Relaxed surfaces of VTeTc (F-43m)

Miller indices refer to the conventional cell with roughly a = 6.0 Å. A slab's termination, or an adsorbate's site, needn't be the most stable one. Unless it was free, the lattice is the bulk crystal's, which may come from another functional.

A (331) slab (10 Tc, 10 Te and 10 V atoms), relaxed in r2SCAN+rVV10 with the first 12 atoms held:
30
Lattice="4.2675 0 0 2.1337 9.3008 0 0 0 27.7133" pbc="T T F"
Te 4.267 3.916 11.434
Tc 2.134 2.448 11.78
V 4.267 0.979 12.126
Te 2.134 7.343 12.818
Tc 4.267 5.874 13.164
V 2.134 4.406 13.51
Te 2.134 1.469 14.203
Tc 0 0 14.549
V 4.267 7.832 14.895
Te 4.267 4.895 15.587
Tc 2.134 3.427 15.933
V 4.267 1.958 16.28
Te 4.267 2.829 7.231
Tc 2.134 1.452 7.801
V 4.267 0.024 8.199
Te 2.134 6.468 8.442
Tc 4.267 4.864 9.018
V 2.134 3.394 9.322
Te 2.134 0.441 10.145
Tc 2.134 8.307 10.383
V 4.267 6.75 10.649
Te 2.134 8.319 16.899
Tc 4.267 6.819 17.493
V 2.134 5.4 17.789
Tc 4.267 0.949 18.593
Te 2.134 2.741 18.574
V 4.267 8.99 18.845
V 4.267 5.66 19.505
Tc 2.134 7.086 19.46
Te 4.267 7.801 21.186

A (110) slab (7 Tc, 7 Te and 7 V atoms), relaxed in r2SCAN+rVV10:
21
Lattice="4.2675 0 0 0 6.0351 0 0 0 27.3624" pbc="T T F"
Te 0 3.27 6.938
V 0 0.082 7.518
Tc 2.134 1.602 7.511
V 2.134 2.885 9.371
Tc 0 4.525 9.355
Te 2.134 5.966 9.472
Te 0 2.984 11.518
Tc 2.134 1.46 11.582
V 0 5.974 11.564
V 2.134 2.969 13.681
Tc 0 4.48 13.681
Te 2.134 5.968 13.681
Tc 2.134 1.46 15.781
Te 0 2.984 15.844
V 0 5.974 15.799
Te 2.134 5.966 17.891
V 2.134 2.885 17.991
Tc 0 4.525 18.007
V 0 0.082 19.844
Tc 2.134 1.602 19.852
Te 0 3.27 20.424

A (331) slab (20 Tc, 20 Te and 20 V atoms), relaxed in r2SCAN+rVV10 with the first 22 atoms held:
60
Lattice="4.2675 0 0 0 18.6015 0 0 0 28.4055" pbc="T T F"
Tc 2.134 2.448 11.78
Tc 0 11.748 11.78
V 0 0.979 12.126
V 2.134 10.28 12.126
Te 2.134 7.343 12.818
Te 0 16.643 12.818
Tc 0 5.874 13.164
Tc 2.134 15.175 13.164
V 2.134 4.406 13.51
V 0 13.706 13.51
Te 2.134 1.469 14.203
Te 0 10.769 14.203
Tc 0 0 14.549
Tc 2.134 9.301 14.549
V 0 7.832 14.895
V 2.134 17.133 14.895
Te 0 4.895 15.587
Te 2.134 14.196 15.587
Tc 2.134 3.427 15.933
Tc 0 12.727 15.933
V 0 1.958 16.28
V 2.134 11.259 16.28
Te 0 2.852 7.207
Tc 2.134 1.426 7.879
V 0 0.068 8.146
Tc 0 11.628 8.118
Te 0 15.876 8.242
Te 2.134 6.375 8.65
Tc 0 4.88 8.96
Tc 2.134 14.23 8.996
V 2.134 3.382 9.227
V 2.134 11.548 9.41
V 0 13.243 9.563
Te 0 9.739 10.006
Te 2.134 0.402 10.18
Tc 0 17.554 10.362
Tc 2.134 8.329 10.455
V 2.134 16.07 10.602
V 0 6.828 10.667
Te 0 3.926 11.371
Te 2.134 13.27 11.518
Te 2.134 8.377 17.037
Te 0 17.735 16.989
V 2.134 5.57 17.211
Tc 2.134 16.27 17.304
Tc 0 6.763 17.637
V 0 14.743 17.666
Te 0 11.869 18.339
V 0 3.922 18.426
Tc 0 1.292 18.536
Tc 2.134 10.411 18.674
V 2.134 18.355 18.752
Tc 2.134 5.08 19.301
V 0 9.147 19.39
Te 2.134 2.448 19.769
Tc 0 13.958 19.827
Te 2.134 15.727 19.987
V 2.134 12.578 20.132
Te 0 6.645 20.371
Te 2.134 10.035 21.285

A (311) slab (18 Tc, 18 Te and 18 V atoms), relaxed in r2SCAN+rVV10 with the first 24 atoms held:
54
Lattice="4.2675 0 0 0 14.1536 0 0 0 30.9369" pbc="T T F"
V 2.134 0.643 12.284
V 0 7.72 12.284
Tc 0 5.147 12.739
Tc 2.134 12.224 12.739
Te 0 2.573 13.194
Te 2.134 9.65 13.194
V 2.134 4.503 14.104
V 0 11.58 14.104
Tc 2.134 1.93 14.559
Tc 0 9.007 14.559
Te 0 6.433 15.014
Te 2.134 13.51 15.014
V 0 1.287 15.923
V 2.134 8.364 15.923
Tc 2.134 5.79 16.378
Tc 0 12.867 16.378
Te 2.134 3.217 16.833
Te 0 10.294 16.833
V 0 5.147 17.743
V 2.134 12.224 17.743
Tc 0 2.573 18.198
Tc 2.134 9.65 18.198
Te 0 0 18.653
Te 2.134 7.077 18.653
Tc 2.134 0.601 7.424
Te 0 5.542 7.669
Te 2.134 12.192 7.722
V 0 14.107 8.598
V 2.134 6.937 8.763
Tc 0 11.601 9.145
Tc 2.134 4.622 9.177
Te 0 8.965 9.416
Te 2.134 1.979 9.559
V 0 3.891 10.405
V 2.134 10.935 10.427
Tc 0 1.293 10.94
Tc 2.134 8.319 10.919
Te 2.134 5.78 11.446
Te 0 12.871 11.381
V 2.134 1.958 19.5
V 0 8.992 19.532
Tc 0 6.459 20.107
Tc 2.134 13.609 20.097
Te 0 3.825 20.543
Te 2.134 11 20.532
V 2.134 5.391 21.067
V 0 1.108 21.202
V 2.134 8.182 21.284
V 0 12.919 21.362
Tc 2.134 2.688 21.636
Tc 0 9.785 21.604
Te 2.134 0.162 22.797
Tc 2.134 6.663 22.839
Te 0 8.013 23.592

A (211) slab (20 Tc, 20 Te and 20 V atoms), relaxed in r2SCAN+rVV10 with the first 18 atoms held:
60
Lattice="8.535 0 0 4.2675 10.4531 0 0 0 26.8792" pbc="T T F"
Te 4.267 1.742 12.208
Te 8.535 1.742 12.208
V 4.267 6.969 12.208
V 8.535 6.969 12.208
Tc 4.267 9.582 12.208
Tc 8.535 9.582 12.208
V 2.134 0 13.44
V 6.401 0 13.44
Tc 2.134 2.613 13.44
Tc 6.401 2.613 13.44
Te 2.134 5.227 13.44
Te 6.401 5.227 13.44
V 4.267 3.484 14.671
V 8.535 3.484 14.671
Tc 4.267 6.098 14.671
Tc 8.535 6.098 14.671
Te 4.267 8.711 14.671
Te 8.535 8.711 14.671
Te 4.266 8.24 7.318
Te 8.536 8.24 7.318
Te 2.134 1.649 8.503
Te 6.401 1.645 8.497
V 6.401 7.09 8.606
V 10.669 7.083 8.609
Tc 6.401 9.432 8.616
Tc 10.669 9.432 8.619
Te 4.268 5.212 9.634
Te 8.535 5.212 9.634
V 4.266 10.385 9.681
V 8.536 10.385 9.681
Tc 4.27 2.588 9.78
Tc 8.532 2.588 9.78
V 2.134 3.469 10.894
V 6.401 3.463 10.89
Tc 6.401 6.126 10.974
Tc 10.669 6.125 10.972
Te 6.401 8.715 11.049
Te 10.669 8.714 11.051
Te 2.134 1.656 15.876
Te 6.401 1.793 15.908
V 6.401 6.894 15.851
V 10.669 6.917 15.86
Tc 6.401 9.472 16.006
Tc 10.669 9.567 15.989
Te 4.3 5.151 17.208
Te 8.502 5.151 17.208
V 8.588 10.351 17.168
V 12.749 10.351 17.168
Tc 4.147 2.55 17.294
Tc 8.655 2.55 17.294
V 4.291 7.956 17.359
V 8.512 7.956 17.359
Tc 10.669 6.491 18.06
Tc 6.401 6.559 18.08
V 2.134 3.469 18.217
V 6.401 3.115 18.627
Te 6.401 9.214 18.777
Te 10.669 9.228 18.775
Tc 5.099 1.462 19.234
Tc 7.704 1.462 19.234

A (210) slab (40 Tc, 40 Te and 40 V atoms), relaxed in r2SCAN+rVV10:
120
Lattice="12.0703 0 0 0 13.495 0 0 0 28.055" pbc="T T F"
Te 1.995 13.141 7.045
Tc 10.501 1.726 7.607
Te 5.827 6.846 7.722
Te 8.598 13.306 7.663
Tc 3.916 1.377 7.849
Te 0.046 6.91 7.759
V 11.527 0.046 8.119
V 9.29 6.623 8.224
V 3.047 6.814 8.17
V 5.794 0.1 8.269
Tc 1.814 5.01 8.678
Tc 7.626 4.96 8.731
Tc 3.91 12.185 8.761
Te 8.774 9.226 8.917
Tc 10.337 11.46 8.855
Te 5.981 2.799 9.035
Te 2.936 9.602 9.036
Te 0.244 2.83 9.186
V 5.961 9.498 9.344
V 9.088 2.571 9.356
V 12.042 9.415 9.39
V 3.127 2.774 9.464
Tc 1.861 0.585 9.654
Tc 7.457 0.758 9.997
Tc 10.603 7.441 10.009
Tc 4.534 7.618 9.988
V 9.115 12.169 10.546
V 0.195 5.458 10.574
V 6.257 5.49 10.576
Te 5.961 12.139 10.612
Te 0.094 12.191 10.573
Te 9.207 5.317 10.707
Te 3.242 5.461 10.735
V 3.045 12.164 10.802
Tc 7.531 10.111 11.198
Tc 10.71 3.281 11.292
Tc 4.678 3.383 11.323
Tc 1.511 10.098 11.286
V 0.126 1.345 11.879
Te 3.141 1.327 11.931
Te 9.095 1.326 11.979
V 6.137 1.372 12.012
Te 0.055 8.09 12.048
Te 6.108 8.097 12.016
V 9.118 8.135 11.955
V 3.08 8.152 11.969
Tc 1.601 6.092 12.643
Tc 10.682 12.849 12.621
Tc 7.663 6.107 12.654
Tc 4.594 12.792 12.752
Te 9.12 10.817 13.22
V 3.14 4.025 13.306
V 9.177 4.015 13.325
Te 0.119 4.056 13.29
Te 6.164 4.076 13.348
Te 3.079 10.734 13.345
V 0.064 10.831 13.309
V 6.142 10.815 13.337
Tc 1.6 2.011 13.907
Tc 7.605 2.005 14.018
Tc 4.634 8.759 14.037
Tc 10.608 8.809 14.047
Te 0.068 0.037 14.648
Te 3.14 6.718 14.661
Te 9.178 6.73 14.692
V 0.118 6.751 14.679
V 6.163 6.787 14.682
V 3.104 13.462 14.695
V 9.137 13.463 14.666
Te 6.095 13.484 14.79
Tc 10.671 4.693 15.321
Tc 7.69 11.445 15.322
Tc 1.553 11.483 15.304
Tc 4.623 4.688 15.368
V 0.063 2.626 16.006
Te 3.069 2.682 15.952
Te 9.133 2.712 15.986
V 3.122 9.395 16.041
V 6.096 2.669 16.064
Te 0.092 9.441 16.054
Te 6.109 9.49 16.054
V 9.175 9.459 16.063
Tc 10.572 0.684 16.703
Tc 1.649 7.401 16.682
Tc 7.699 7.503 16.695
Tc 4.502 0.687 16.818
V 0.025 12.113 17.209
Te 0.212 5.322 17.255
Te 6.191 5.474 17.293
V 3.231 5.287 17.425
V 9.245 5.345 17.421
Te 2.946 12.146 17.417
V 6.096 12.13 17.45
Te 9.15 12.083 17.405
Tc 1.503 3.162 17.991
Tc 7.597 3.364 18.008
Tc 4.445 10.03 18.024
Tc 10.919 10.203 18.356
V 0.105 8.01 18.534
V 9.036 1.368 18.611
V 6.075 8.205 18.648
V 2.944 1.31 18.658
Te 9.295 7.966 18.801
Te 11.989 1.174 18.961
Te 2.962 7.984 18.966
Te 5.77 1.576 19.082
Tc 7.324 12.827 19.127
Tc 4.62 5.825 19.277
Tc 10.857 5.787 19.31
Tc 0.888 12.086 19.258
V 0.015 3.972 19.819
V 6.288 4.186 19.786
V 2.772 10.68 19.751
V 8.515 10.739 19.869
Tc 0.891 9.4 20.158
Te 2.798 3.943 20.257
Te 9.123 3.866 20.255
Te 5.592 10.991 20.349
Tc 7.486 9.064 20.39
Te 11.04 11.132 20.966
